Relaxed surfaces of Zr7SiAs6 (R-3)

Miller indices refer to the conventional cell with roughly a = 10.3 Å, c = 9.5 Å. A slab's termination, or an adsorbate's site, needn't be the most stable one. Unless it was free, the lattice is the bulk crystal's, which may come from another functional.

A (12-32) slab (24 As, 4 Si and 28 Zr atoms), relaxed in r2SCAN:
56
Lattice="8.6352 0 0 -1.7053 12.0729 0 0 0 23.4564" pbc="T T F"
As 6.068 0.878 7.523
As 0.889 2.597 7.477
As 4.353 4.323 7.492
As -0.839 6.05 7.49
As 2.624 7.781 7.483
Si 6.087 9.506 7.533
As 0.912 11.226 7.49
Zr 0.001 8.678 7.85
Zr 3.463 1.713 7.859
Zr 6.934 3.457 7.863
Zr 1.76 5.199 7.88
Zr 5.236 6.973 7.85
Zr 3.535 10.343 7.858
Zr -1.691 12.043 7.856
As 0.045 0.053 10.41
As 3.482 1.731 10.408
Zr 0.913 2.729 10.363
As 6.888 3.48 10.411
Zr 4.231 4.37 10.359
Si 1.766 5.185 10.413
Zr -0.691 6.023 10.364
As 5.265 6.901 10.405
Zr 2.58 7.651 10.372
As 0.031 8.644 10.413
Zr 6.07 9.503 10.362
As 3.487 10.319 10.415
Zr 0.927 11.202 10.368
Zr 6.078 0.869 10.457
Si 6.071 0.879 13.043
As 0.949 2.584 13.045
As 4.355 4.333 13.048
Zr 1.759 5.194 12.999
As -0.844 6.01 13.047
As 2.644 7.817 13.041
As 6.1 9.493 13.044
Zr 8.528 0.041 13.092
Zr 3.606 1.694 13.097
Zr 6.924 3.335 13.093
Zr 5.204 6.934 13.089
Zr 0.061 8.633 13.094
Zr 3.552 10.485 13.084
As 0.867 11.236 13.052
Zr 6.077 0.865 15.576
Zr 0.903 2.607 15.594
Zr 4.374 4.351 15.597
Zr -0.813 6.093 15.601
Zr 2.597 7.794 15.599
Zr 6.131 9.459 15.606
Zr 0.895 11.164 15.606
As 1.768 5.186 15.934
Si 0.044 8.63 15.923
As 0.04 0.013 15.966
As 3.484 1.74 15.965
As 6.948 3.466 15.98
As 5.219 6.91 15.967
As 3.507 10.356 15.974
